Relaxed point defects in Ba3Pd2Zn3 (Cmcm)

Each is one defect in a periodic cell, named by the atoms that it adds and removes. Nearby atoms may have rearranged, and its site needn't be the most stable one. Unless it was free, the lattice is the bulk crystal's, which may come from another functional.

One Zn vacancy (Ba30Pd20Zn29), relaxed in PBEsol:
79
Lattice="0 0 16.439 0 11.6266 -16.439 -10.9748 17.4399 -16.439" pbc="T T T"
Ba -8.955 25.11 -28.768
Zn -8.692 25.252 -25.201
Pd -6.593 20.584 -22.841
Zn -6.601 19.278 -20.549
Ba -8.798 21.601 -20.549
Zn -8.782 25.088 -20.549
Pd -6.593 20.584 -18.256
Ba -4.417 18.132 -18.137
Ba -8.779 18.155 -18.124
Zn -8.775 21.24 -17.006
Zn -4.387 13.67 -15.867
Zn -6.588 19.483 -15.867
Zn -8.692 25.252 -15.896
Ba -8.787 16.705 -14.783
Ba -4.372 16.772 -14.722
Pd -6.57 14.32 -14.601
Pd -2.19 14.291 -14.621
Pd -8.784 20.104 -14.621
Ba -4.366 13.327 -12.329
Zn -6.597 15.637 -12.329
Ba -6.609 19.141 -12.329
Zn -8.821 21.468 -12.329
Pd -6.57 14.32 -10.057
Pd -2.19 14.291 -10.038
Pd -8.784 20.104 -10.038
Ba -2.188 10.892 -9.875
Ba -6.602 10.958 -9.937
Ba -8.787 16.705 -9.875
Ba -4.372 16.772 -9.937
Pd 0 8.323 -9.764
Zn -2.283 7.812 -8.762
Zn -4.387 13.67 -8.791
Zn -6.588 19.483 -8.791
Zn -4.41 9.59 -7.664
Zn -6.565 15.404 -7.664
Zn -8.775 21.24 -7.653
Zn 0 9.696 -7.561
Ba 0 6.559 -6.568
Ba -6.558 12.319 -6.522
Ba -2.196 12.342 -6.534
Ba -4.417 18.132 -6.522
Ba -8.779 18.155 -6.534
Pd -2.219 8.961 -6.399
Pd -8.756 14.774 -6.399
Pd -4.382 14.771 -6.402
Ba -2.177 4.161 -4.11
Zn -2.193 7.648 -4.11
Ba -4.39 9.951 -4.11
Ba 0 9.969 -4.11
Zn -4.374 13.465 -4.11
Ba -6.585 15.765 -4.11
Pd 0 3.145 -1.8
Pd -2.219 8.961 -1.821
Pd -8.756 14.774 -1.821
Pd -4.382 14.771 -1.817
Ba 0 6.559 -1.652
Ba -6.558 12.319 -1.698
Ba -2.196 12.342 -1.685
Zn 0 9.696 -0.659
Zn -2.2 3.8 -0.567
Zn -4.41 9.59 -0.555
Zn -6.565 15.404 -0.555
Zn -2.283 7.812 0.543
Zn 0 1.99 0.573
Pd 0 8.323 1.545
Ba 0 5.084 1.679
Ba -2.188 10.892 1.656
Ba -6.602 10.958 1.717
Pd -4.405 8.507 1.838
Ba 0 1.663 4.11
Zn -2.154 4.028 4.11
Ba -2.02 7.67 4.11
Zn -4.378 9.824 4.11
Pd -4.405 8.507 6.382
Ba 0 5.084 6.541
Zn 0 1.99 7.647
Zn -2.2 3.8 8.786
Pd 0 3.145 10.02
Zn 0 1.844 12.329
